Relaxed structures from a DFT study of Al(N(CH3)2) adsorbed on Al/Ni-terminated NiAl(110) precovered with 6.4 O per nm²

They can include metastable forms and reference structures, such as a clean host or a free molecule. Learned potentials proposed many of the starting structures, and made any amorphous part.

A slab (Al33C2H6NNi32O6), relaxed in rev-vdW-DF2 with the first 32 atoms held:
80
Lattice="9.9787 0 0 -3.3262 9.408 0 0 0 25" pbc="T T F"
Ni 0 0 6
Al 2.495 0 6
Ni 4.989 0 6
Al 7.484 0 6
Al -0.832 2.352 6
Ni 1.663 2.352 6
Al 4.158 2.352 6
Ni 6.652 2.352 6
Ni -1.663 4.704 6
Al 0.832 4.704 6
Ni 3.326 4.704 6
Al 5.821 4.704 6
Al -2.495 7.056 6
Ni 0 7.056 6
Al 2.495 7.056 6
Ni 4.989 7.056 6
Al 0.832 1.176 8.037
Ni 3.326 1.176 8.037
Al 5.821 1.176 8.037
Ni 8.316 1.176 8.037
Ni 0 3.528 8.037
Al 2.495 3.528 8.037
Ni 4.989 3.528 8.037
Al 7.484 3.528 8.037
Al -0.832 5.88 8.037
Ni 1.663 5.88 8.037
Al 4.158 5.88 8.037
Ni 6.653 5.88 8.037
Ni -1.663 8.232 8.037
Al 0.832 8.232 8.037
Ni 3.326 8.232 8.037
Al 5.821 8.232 8.037
Al 7.466 0.013 10.039
Al 4.142 2.363 10.049
Al 9.131 2.359 10.031
Al 0.838 4.699 10.02
Al 5.816 4.727 10.009
Al 2.483 7.069 10.031
Al 7.467 7.068 9.999
Al -0.855 9.405 10.009
Ni 4.991 0.019 10.081
Ni 6.635 2.344 10.081
Ni 8.31 4.713 10.068
Ni -0.01 7.058 10.068
Ni 4.989 7.092 10.06
Ni 6.619 9.396 10.06
Ni 1.62 2.318 10.155
Ni 3.345 4.756 10.155
Ni 3.151 1.187 11.924
Ni 8.204 1.263 11.903
Ni -0.197 3.7 11.946
Ni 4.921 3.689 11.924
Ni 6.636 5.939 11.89
Ni 1.436 6.009 11.946
Ni -1.724 8.228 11.89
Ni 3.207 8.309 11.903
Al 2.522 3.509 12.182
Al 7.406 3.623 12.265
Al -0.979 5.984 12.264
Al 0.716 8.274 12.265
Al 5.748 1.228 12.42
Al 0.796 1.303 12.469
Al 4.026 5.872 12.469
Al 5.823 8.231 12.498
O 4.395 0.356 13.225
O 9.406 0.446 13.228
O 6.119 2.794 13.225
O 4.378 7.447 13.228
O 1.113 2.916 13.384
O 2.611 5.035 13.384
Al 0.939 4.628 14.023
N 0.326 5.061 15.631
H -0.984 3.404 15.737
H 1.456 6.846 15.741
C -0.779 4.353 16.257
H -1.711 4.952 16.25
C 0.628 6.337 16.26
H -0.246 7.018 16.254
H -0.545 4.112 17.311
H 0.933 6.194 17.314

A slab (Al33C2H6NNi32O6), relaxed in rev-vdW-DF2 with the first 32 atoms held:
80
Lattice="9.9787 0 0 -3.3262 9.408 0 0 0 25" pbc="T T F"
Ni 0 0 6
Al 2.495 0 6
Ni 4.989 0 6
Al 7.484 0 6
Al -0.832 2.352 6
Ni 1.663 2.352 6
Al 4.158 2.352 6
Ni 6.652 2.352 6
Ni -1.663 4.704 6
Al 0.832 4.704 6
Ni 3.326 4.704 6
Al 5.821 4.704 6
Al -2.495 7.056 6
Ni 0 7.056 6
Al 2.495 7.056 6
Ni 4.989 7.056 6
Al 0.832 1.176 8.037
Ni 3.326 1.176 8.037
Al 5.821 1.176 8.037
Ni 8.316 1.176 8.037
Ni 0 3.528 8.037
Al 2.495 3.528 8.037
Ni 4.989 3.528 8.037
Al 7.484 3.528 8.037
Al -0.832 5.88 8.037
Ni 1.663 5.88 8.037
Al 4.158 5.88 8.037
Ni 6.653 5.88 8.037
Ni -1.663 8.232 8.037
Al 0.832 8.232 8.037
Ni 3.326 8.232 8.037
Al 5.821 8.232 8.037
Al 7.467 0.012 10.039
Al 4.143 2.363 10.048
Al 9.132 2.359 10.032
Al 0.839 4.699 10.02
Al 5.817 4.727 10.009
Al 2.483 7.068 10.032
Al 7.468 7.068 10
Al -0.854 9.404 10.008
Ni 4.992 0.019 10.081
Ni 6.636 2.343 10.081
Ni 8.311 4.713 10.069
Ni -0.01 7.057 10.069
Ni 4.989 7.091 10.061
Ni 6.619 9.396 10.06
Ni 1.621 2.317 10.155
Ni 3.345 4.755 10.154
Ni 3.153 1.186 11.924
Ni 8.204 1.262 11.903
Ni -0.196 3.7 11.947
Ni 4.922 3.688 11.924
Ni 6.637 5.938 11.89
Ni 1.436 6.008 11.947
Ni -1.723 8.228 11.89
Ni 3.208 8.308 11.903
Al 2.523 3.508 12.18
Al 7.407 3.622 12.266
Al -0.978 5.984 12.266
Al 0.717 8.273 12.266
Al 5.749 1.227 12.42
Al 0.796 1.302 12.468
Al 4.028 5.871 12.467
Al 5.824 8.23 12.498
O 4.395 0.355 13.225
O 9.407 0.445 13.228
O 6.119 2.793 13.225
O 4.379 7.446 13.228
O 1.115 2.914 13.383
O 2.614 5.033 13.382
Al 0.944 4.625 14.026
N 0.351 5.046 15.645
H -0.946 3.38 15.762
H 1.476 6.834 15.75
C -0.737 4.326 16.286
H -1.673 4.919 16.301
C 0.659 6.318 16.279
H -0.218 6.995 16.294
H -0.482 4.079 17.334
H 0.981 6.167 17.326

A slab (Al33C2H6NNi32O6), relaxed in rev-vdW-DF2 with the first 32 atoms held:
80
Lattice="9.9787 0 0 -3.3262 9.408 0 0 0 25" pbc="T T F"
Ni 0 0 6
Al 2.495 0 6
Ni 4.989 0 6
Al 7.484 0 6
Al -0.832 2.352 6
Ni 1.663 2.352 6
Al 4.158 2.352 6
Ni 6.652 2.352 6
Ni -1.663 4.704 6
Al 0.832 4.704 6
Ni 3.326 4.704 6
Al 5.821 4.704 6
Al -2.495 7.056 6
Ni 0 7.056 6
Al 2.495 7.056 6
Ni 4.989 7.056 6
Al 0.832 1.176 8.037
Ni 3.326 1.176 8.037
Al 5.821 1.176 8.037
Ni 8.316 1.176 8.037
Ni 0 3.528 8.037
Al 2.495 3.528 8.037
Ni 4.989 3.528 8.037
Al 7.484 3.528 8.037
Al -0.832 5.88 8.037
Ni 1.663 5.88 8.037
Al 4.158 5.88 8.037
Ni 6.653 5.88 8.037
Ni -1.663 8.232 8.037
Al 0.832 8.232 8.037
Ni 3.326 8.232 8.037
Al 5.821 8.232 8.037
Al 2.486 0.018 10.022
Al 7.474 0.004 10.013
Al -0.816 2.352 10.005
Al 4.165 2.378 10.02
Al 5.798 4.714 10.03
Al 7.456 7.048 9.977
Ni 5.006 0.032 10.075
Ni 6.657 2.346 10.088
Ni 1.686 2.404 10.146
Al 0.813 4.718 10.058
Ni 3.322 4.732 10.099
Ni 8.284 4.679 10.071
Ni -0.019 7.071 10.086
Al 2.466 7.068 10.06
Ni 4.956 7.054 10.061
Ni 6.61 9.384 10.108
Ni 3.249 1.296 11.907
Ni 8.215 1.272 11.883
Ni 4.841 3.655 11.925
Ni 6.627 5.945 11.889
Ni -1.747 8.181 11.869
Ni 3.249 8.366 11.899
Ni -0.266 3.625 11.969
Ni 1.427 6.019 11.987
Al 0.887 1.111 12.172
Al -0.97 5.944 12.223
Al 0.715 8.307 12.235
Al 7.34 3.632 12.306
Al 2.339 3.552 12.428
Al 5.784 1.243 12.466
Al 4.075 5.937 12.45
Al 5.865 8.301 12.515
O 4.411 0.365 13.222
O 2.664 5.124 13.232
O 4.425 7.52 13.229
O 6.029 2.833 13.266
O 9.464 0.534 13.39
O 0.982 2.656 13.362
Al -0.659 2.234 14.037
N 8.695 2.648 15.643
H 7.439 0.948 15.748
H -0.204 4.461 15.765
H 6.628 2.487 16.142
C 7.578 1.926 16.236
H 8.044 4.603 16.191
C -1.045 3.945 16.255
H 7.763 1.74 17.31
H -0.791 3.831 17.325

A slab (Al33C2H6NNi32O6), relaxed in rev-vdW-DF2 with the first 32 atoms held:
80
Lattice="9.9787 0 0 -3.3262 9.408 0 0 0 25" pbc="T T F"
Ni 0 0 6
Al 2.495 0 6
Ni 4.989 0 6
Al 7.484 0 6
Al -0.832 2.352 6
Ni 1.663 2.352 6
Al 4.158 2.352 6
Ni 6.652 2.352 6
Ni -1.663 4.704 6
Al 0.832 4.704 6
Ni 3.326 4.704 6
Al 5.821 4.704 6
Al -2.495 7.056 6
Ni 0 7.056 6
Al 2.495 7.056 6
Ni 4.989 7.056 6
Al 0.832 1.176 8.037
Ni 3.326 1.176 8.037
Al 5.821 1.176 8.037
Ni 8.316 1.176 8.037
Ni 0 3.528 8.037
Al 2.495 3.528 8.037
Ni 4.989 3.528 8.037
Al 7.484 3.528 8.037
Al -0.832 5.88 8.037
Ni 1.663 5.88 8.037
Al 4.158 5.88 8.037
Ni 6.653 5.88 8.037
Ni -1.663 8.232 8.037
Al 0.832 8.232 8.037
Ni 3.326 8.232 8.037
Al 5.821 8.232 8.037
Al 2.492 0.038 9.997
Al 4.142 2.364 10.049
Al 9.139 2.366 10.047
Al 5.784 4.695 9.997
Al 2.479 7.06 10.048
Al 7.474 7.064 9.988
Al 4.164 9.404 9.979
Ni -0.007 0.038 10.111
Ni 5.011 0.03 10.084
Ni 6.632 2.322 10.084
Ni 1.66 2.386 10.098
Al 0.799 4.728 10.071
Ni 3.293 4.696 10.098
Ni 8.275 4.685 10.082
Ni 0.005 7.101 10.082
Ni 4.951 7.051 10.113
Ni 8.134 1.194 11.894
Ni 3.149 1.262 11.92
Ni 4.849 3.669 11.919
Ni 6.609 5.867 11.856
Ni -1.664 8.277 11.856
Ni 3.25 8.398 11.896
Ni -0.247 3.658 11.986
Ni 1.459 6.07 11.987
Al -0.971 5.978 12.186
Al 5.942 8.146 12.197
Al 7.364 3.582 12.272
Al 0.741 8.328 12.272
Al 0.713 1.172 12.436
Al 2.37 3.617 12.43
Al 4.122 5.997 12.44
Al 5.702 1.262 12.526
O 0.994 2.761 13.227
O 2.718 5.199 13.227
O 4.309 0.408 13.27
O 6.04 2.86 13.269
O 9.333 0.286 13.373
O 4.504 7.573 13.379
Al 4.383 9.254 14.053
N 7.087 0.328 15.638
H 8.269 2.081 15.711
H 2.416 8.111 15.791
H 6.55 2.334 16.117
H 5.021 0.292 16.161
C 7.398 1.63 16.212
C 2.613 9.09 16.257
H 7.644 1.529 17.286
H 2.801 8.918 17.333

A slab (Al32Ni32O6), relaxed in rev-vdW-DF2 with the first 32 atoms held:
70
Lattice="9.9787 0 0 -3.3262 9.408 0 0 0 25" pbc="T T F"
Ni 0 0 6
Al 2.495 0 6
Ni 4.989 0 6
Al 7.484 0 6
Al -0.832 2.352 6
Ni 1.663 2.352 6
Al 4.158 2.352 6
Ni 6.652 2.352 6
Ni -1.663 4.704 6
Al 0.832 4.704 6
Ni 3.326 4.704 6
Al 5.821 4.704 6
Al -2.495 7.056 6
Ni 0 7.056 6
Al 2.495 7.056 6
Ni 4.989 7.056 6
Al 0.832 1.176 8.037
Ni 3.326 1.176 8.037
Al 5.821 1.176 8.037
Ni 8.316 1.176 8.037
Ni 0 3.528 8.037
Al 2.495 3.528 8.037
Ni 4.989 3.528 8.037
Al 7.484 3.528 8.037
Al -0.832 5.88 8.037
Ni 1.663 5.88 8.037
Al 4.158 5.88 8.037
Ni 6.653 5.88 8.037
Ni -1.663 8.232 8.037
Al 0.832 8.232 8.037
Ni 3.326 8.232 8.037
Al 5.821 8.232 8.037
Al 2.469 0.026 10.021
Al 7.473 0.008 10.019
Al 4.136 2.368 10.038
Al 9.133 2.372 10.04
Al 5.788 4.72 10.021
Al 2.471 7.062 10.04
Al 7.452 7.079 9.989
Ni 4.996 0.025 10.07
Ni 9.954 0.02 10.07
Ni 6.631 2.338 10.07
Ni 1.647 2.37 10.109
Al 0.806 4.722 10.054
Ni 3.304 4.713 10.109
Ni 8.284 4.706 10.069
Ni -0.012 7.086 10.069
Ni 4.963 7.073 10.07
Ni 3.174 1.26 11.912
Ni 8.167 1.252 11.883
Ni 4.859 3.644 11.912
Ni 6.636 5.937 11.873
Ni -1.722 8.229 11.873
Ni 3.205 8.347 11.883
Ni -0.241 3.687 11.963
Ni 1.433 6.054 11.963
Al -0.968 5.977 12.212
Al 7.367 3.618 12.259
Al 0.708 8.313 12.259
Al 0.779 1.216 12.448
Al 2.396 3.598 12.431
Al 4.102 5.916 12.448
Al 5.748 1.228 12.463
Al 5.851 8.211 12.52
O 4.364 0.386 13.228
O 9.348 0.436 13.202
O 0.99 2.819 13.209
O 6.081 2.813 13.228
O 2.662 5.183 13.209
O 4.368 7.506 13.202
